Relaxed structures: I4/m Ta4N5(001) on P63mc AlN(10-10)

2 cells of Ta4N5(001) on 6 of AlN(10-10), with [1-10] along [1-210]; the film is strained by +2.7% and −3.9% in the plane and +0.4% along its normal. The learned potential PET-MAD placed the film on the substrate, for up to three pairs of terminations. DFT then relaxed up to 6 Å on each side of the interface, with the rest of the substrate held and the rest of the film rigid, and the same atoms of each slab alone.

The interface (84 Al, 144 N and 48 Ta atoms), relaxed in r2SCAN+rVV10:
276
Lattice="9.3047 0 0 0 9.9436 0 0 0 43.2" pbc="T T F"
N 3.1 3.088 6.577
N 6.202 3.088 6.577
N 9.303 3.088 6.577
N 3.1 8.06 6.577
N 6.202 8.06 6.577
N 9.303 8.06 6.577
Al 3.099 4.838 6.773
Al 6.2 4.838 6.773
Al 9.302 4.838 6.773
Al 3.099 9.81 6.773
Al 6.2 9.81 6.773
Al 9.302 9.81 6.773
Al 1.55 2.504 7.343
Al 4.652 2.504 7.343
Al 7.753 2.504 7.343
Al 1.55 7.476 7.343
Al 4.652 7.476 7.343
Al 7.753 7.476 7.343
N 1.548 0.605 7.406
N 4.65 0.605 7.406
N 7.751 0.605 7.406
N 1.548 5.576 7.406
N 4.65 5.576 7.406
N 7.751 5.576 7.406
N 1.55 3.065 9.216
N 4.651 3.065 9.216
N 7.753 3.065 9.216
N 1.55 8.037 9.216
N 4.651 8.037 9.216
N 7.753 8.037 9.216
Al 1.55 4.949 9.252
Al 4.651 4.949 9.252
Al 7.753 4.949 9.252
Al 1.55 9.921 9.252
Al 4.651 9.921 9.252
Al 7.753 9.921 9.252
N 3.1 0.586 10.103
N 6.202 0.586 10.103
N 9.303 0.586 10.103
Al 3.1 2.49 10.099
Al 6.202 2.49 10.099
Al 9.304 2.49 10.099
N 3.1 5.558 10.103
N 6.202 5.558 10.103
N 9.303 5.558 10.103
Al 3.1 7.461 10.099
Al 6.202 7.461 10.099
Al 9.304 7.461 10.099
N 0 3.066 11.897
N 3.102 3.066 11.897
N 6.203 3.066 11.897
Al 0 4.963 11.897
Al 3.102 4.963 11.897
Al 6.203 4.963 11.897
N 0 8.038 11.897
N 3.102 8.038 11.897
N 6.203 8.038 11.897
Al 0 9.935 11.897
Al 3.102 9.935 11.897
Al 6.203 9.935 11.897
N 1.551 0.58 12.793
N 4.652 0.58 12.793
N 7.754 0.58 12.793
Al 1.551 2.478 12.793
Al 4.652 2.478 12.793
Al 7.754 2.478 12.793
N 1.551 5.552 12.793
N 4.652 5.552 12.793
N 7.754 5.552 12.793
Al 1.551 7.449 12.793
Al 4.652 7.449 12.793
Al 7.754 7.449 12.793
N 1.551 3.066 14.583
N 4.652 3.066 14.583
N 7.754 3.066 14.583
Al 1.551 4.963 14.583
Al 4.652 4.963 14.583
Al 7.754 4.963 14.583
N 1.551 8.038 14.583
N 4.652 8.038 14.583
N 7.754 8.038 14.583
Al 1.551 9.935 14.583
Al 4.652 9.935 14.583
Al 7.754 9.935 14.583
N 0 0.58 15.479
N 3.102 0.58 15.479
N 6.203 0.58 15.479
Al 0 2.478 15.479
Al 3.102 2.478 15.479
Al 6.203 2.478 15.479
N 0 5.552 15.479
N 3.102 5.552 15.479
N 6.203 5.552 15.479
Al 0 7.449 15.479
Al 3.102 7.449 15.479
Al 6.203 7.449 15.479
N 0 3.066 17.269
N 3.102 3.066 17.269
N 6.203 3.066 17.269
Al 0 4.963 17.269
Al 3.102 4.963 17.269
Al 6.203 4.963 17.269
N 0 8.038 17.269
N 3.102 8.038 17.269
N 6.203 8.038 17.269
Al 0 9.935 17.269
Al 3.102 9.935 17.269
Al 6.203 9.935 17.269
N 1.551 0.58 18.165
N 4.652 0.58 18.165
N 7.754 0.58 18.165
Al 1.551 2.478 18.165
Al 4.652 2.478 18.165
Al 7.754 2.478 18.165
N 1.551 5.552 18.165
N 4.652 5.552 18.165
N 7.754 5.552 18.165
Al 1.551 7.449 18.165
Al 4.652 7.449 18.165
Al 7.754 7.449 18.165
N 4.622 3.068 19.948
N 7.746 3.07 19.943
N 1.527 3.066 19.959
Al 1.578 4.966 19.952
Al 4.687 4.976 19.96
Al 7.785 4.97 19.95
N 1.561 8.035 19.972
N 4.665 8.039 19.966
N 7.762 8.039 19.973
Al 1.527 9.935 19.967
Al 4.625 9.929 19.956
Al 7.729 9.935 19.961
N 9.271 0.609 20.838
Al 3.067 2.449 20.827
Al 6.182 2.462 20.791
N 3.136 5.578 20.831
N 6.252 5.578 20.827
N 3.076 0.558 20.877
N 6.162 0.562 20.855
Al 9.273 2.497 20.867
N 0.043 5.519 20.86
Al 0.008 7.422 20.86
Al 3.128 7.474 20.876
Al 6.214 7.458 20.881
N 6.21 3.122 22.51
N 2.963 3.07 22.601
Al 3.144 4.931 22.582
Al 6.425 5 22.619
N 0.056 8.076 22.615
Al 9.239 9.933 22.611
Al 3.07 0.05 22.731
Al 0.082 4.986 22.705
N 6.142 8.024 22.732
N 3.205 8.06 22.741
Al 6.031 9.931 22.68
N 9.2 3.052 22.761
Al 7.537 2.287 23.441
Al 4.612 2.733 23.408
N 4.791 5.304 23.428
N 7.634 0.449 23.482
N 1.433 0.524 23.542
N 4.567 0.852 23.535
Al 1.466 2.369 23.502
N 1.699 5.58 23.502
N 7.936 5.773 23.484
Al 1.593 7.441 23.48
Al 4.697 7.177 23.571
Al 7.797 7.631 23.568
N 6.529 2.346 25.192
N 1.615 7.592 25.369
N 3.75 3.371 25.469
N 8.213 8.324 25.471
Ta 5.197 4.842 25.631
Ta 2.286 5.426 25.644
N 4.315 6.612 25.567
Ta 7.192 0.285 25.666
Ta 4.543 1.308 25.712
N 0.615 4.25 25.706
N 5.397 9.258 25.711
Ta 0.85 9.672 25.712
N 2.705 0.477 25.827
N 9.101 1.436 25.756
Ta 8.976 6.262 25.776
N 7.173 5.197 25.884
Ta 3.549 8.477 25.917
Ta 8.181 3.342 25.981
Ta 3.57 3.323 27.741
N 7.327 0.399 27.795
N 4.524 1.386 27.821
N 5.305 4.414 27.825
N 2.617 5.428 27.794
N 9.14 6.318 27.807
Ta 4.455 6.472 27.808
Ta 8.181 8.255 27.77
N 0.687 9.357 27.802
Ta 2.477 0.569 27.93
Ta 9.176 1.501 27.918
N 1.699 2.458 27.88
N 8.128 3.446 27.931
Ta 0.841 4.313 27.87
Ta 7.056 5.548 27.934
N 6.293 7.43 27.873
N 3.472 8.462 27.876
Ta 5.494 9.32 27.895
Ta 7.15 0.498 29.918
Ta 4.477 1.53 29.942
Ta 5.453 4.304 29.949
Ta 2.495 5.475 29.902
Ta 9.104 6.491 29.905
Ta 0.825 9.263 29.901
N 2.647 0.417 30.044
N 9.132 1.342 30.046
N 6.31 2.41 29.982
Ta 8.139 3.291 29.986
N 3.486 3.479 29.977
N 0.667 4.434 30.031
N 4.46 6.304 29.99
N 1.653 7.369 29.97
Ta 3.486 8.27 29.997
N 8.148 8.447 29.992
N 5.323 9.39 30.043
N 7.299 5.362 30.05
N 7.313 0.4 32.118
Ta 2.474 0.497 32.138
N 4.466 1.344 32.117
Ta 9.116 1.524 32.13
N 1.657 2.411 32.111
Ta 3.5 3.3 32.133
N 8.152 3.484 32.119
Ta 0.84 4.324 32.134
N 5.303 4.429 32.117
N 2.661 5.372 32.118
Ta 7.126 5.469 32.138
N 9.118 6.316 32.117
Ta 4.464 6.496 32.13
N 6.309 7.382 32.111
Ta 8.153 8.271 32.133
N 3.499 8.456 32.119
Ta 5.492 9.296 32.134
N 0.65 9.401 32.117
N 6.307 2.411 34.213
N 1.655 7.383 34.213
N 2.609 0.453 34.259
Ta 7.152 0.537 34.273
N 9.162 1.403 34.274
Ta 4.495 1.478 34.272
Ta 8.12 3.342 34.273
N 3.456 3.421 34.277
Ta 5.463 4.287 34.273
N 0.703 4.37 34.256
N 7.262 5.425 34.259
Ta 2.5 5.509 34.273
N 4.509 6.375 34.274
Ta 9.148 6.45 34.272
Ta 3.467 8.314 34.273
N 8.108 8.393 34.277
Ta 0.81 9.259 34.273
N 5.356 9.342 34.256
Ta 0.778 4.488 36.246
Ta 5.43 9.46 36.246
Ta 2.534 0.328 36.251
Ta 9.054 1.536 36.251
Ta 3.564 3.277 36.252
Ta 7.186 5.299 36.251
Ta 4.401 6.508 36.251
Ta 8.216 8.248 36.252
N 7.327 0.341 36.461
N 4.421 1.346 36.501
N 8.2 3.464 36.497
N 5.29 4.481 36.467
N 2.674 5.313 36.461
N 9.074 6.318 36.501
N 3.547 8.436 36.497
N 0.638 9.453 36.467
N 1.656 2.41 36.616
N 6.309 7.382 36.616

The strained slab of I4/m Ta4N5(001) alone (60 N and 48 Ta atoms), relaxed in r2SCAN+rVV10:
108
Lattice="9.3047 0 0 0 9.9436 0 0 0 25.6" pbc="T T F"
N 6.08 2.483 7.208
N 1.428 7.455 7.208
N 2.466 0.385 7.436
N 8.896 1.431 7.383
N 3.265 3.536 7.385
N 0.391 4.582 7.436
N 7.118 5.357 7.436
N 4.244 6.403 7.383
N 7.918 8.507 7.385
N 5.043 9.553 7.436
Ta 6.982 0.401 7.608
Ta 4.187 1.645 7.59
Ta 7.975 3.321 7.59
Ta 5.179 4.568 7.608
Ta 2.33 5.372 7.608
Ta 8.839 6.617 7.59
Ta 3.322 8.293 7.589
Ta 0.527 9.54 7.608
N 7.057 0.478 9.598
Ta 2.277 0.61 9.603
N 4.293 1.457 9.572
Ta 8.916 1.592 9.614
N 1.428 2.483 9.627
Ta 3.244 3.375 9.615
N 7.868 3.51 9.572
Ta 0.579 4.356 9.603
N 5.103 4.488 9.598
N 2.405 5.45 9.598
Ta 6.929 5.581 9.603
N 8.945 6.429 9.572
Ta 4.264 6.564 9.614
N 6.081 7.455 9.627
Ta 7.897 8.346 9.615
N 3.216 8.482 9.572
Ta 5.231 9.328 9.603
N 0.451 9.46 9.598
Ta 6.915 0.594 11.68
Ta 4.239 1.596 11.68
N 6.08 2.483 11.737
Ta 7.921 3.371 11.679
Ta 5.246 4.372 11.68
Ta 2.263 5.566 11.68
Ta 8.891 6.567 11.68
N 1.428 7.455 11.737
Ta 3.269 8.343 11.679
Ta 0.594 9.344 11.68
N 2.426 0.451 11.771
N 8.904 1.422 11.771
N 3.258 3.545 11.772
N 0.43 4.516 11.77
N 7.079 5.423 11.771
N 4.252 6.394 11.771
N 7.91 8.517 11.772
N 5.082 9.488 11.77
N 7.086 0.472 13.86
Ta 2.246 0.569 13.879
N 4.238 1.415 13.858
Ta 8.888 1.596 13.871
N 1.429 2.482 13.852
Ta 3.273 3.371 13.874
N 7.924 3.556 13.861
Ta 0.612 4.395 13.875
N 5.075 4.5 13.858
N 2.433 5.443 13.86
Ta 6.898 5.541 13.879
N 8.89 6.387 13.858
Ta 4.236 6.568 13.871
N 6.081 7.454 13.852
Ta 7.925 8.343 13.874
N 3.272 8.528 13.861
Ta 5.264 9.367 13.875
N 0.422 9.472 13.858
N 2.381 0.525 16
Ta 6.925 0.608 16.014
Ta 4.267 1.55 16.014
N 8.934 1.475 16.015
N 6.08 2.483 15.954
Ta 7.892 3.414 16.014
N 3.228 3.492 16.018
N 0.476 4.442 15.997
Ta 5.235 4.359 16.014
N 7.034 5.496 16
Ta 2.272 5.58 16.014
N 4.281 6.447 16.015
Ta 8.92 6.521 16.014
N 1.427 7.455 15.954
Ta 3.24 8.386 16.014
N 7.88 8.464 16.018
Ta 0.583 9.331 16.014
N 5.128 9.414 15.997
Ta 2.306 0.399 17.992
Ta 8.826 1.608 17.992
Ta 3.336 3.348 17.993
Ta 0.55 4.56 17.988
Ta 6.958 5.371 17.992
Ta 4.173 6.58 17.992
Ta 7.988 8.32 17.993
Ta 5.203 9.531 17.988
N 7.099 0.412 18.202
N 4.194 1.418 18.242
N 7.972 3.536 18.238
N 5.062 4.553 18.208
N 2.447 5.384 18.202
N 8.846 6.39 18.242
N 3.319 8.508 18.238
N 0.41 9.525 18.208
N 1.429 2.482 18.357
N 6.081 7.453 18.357
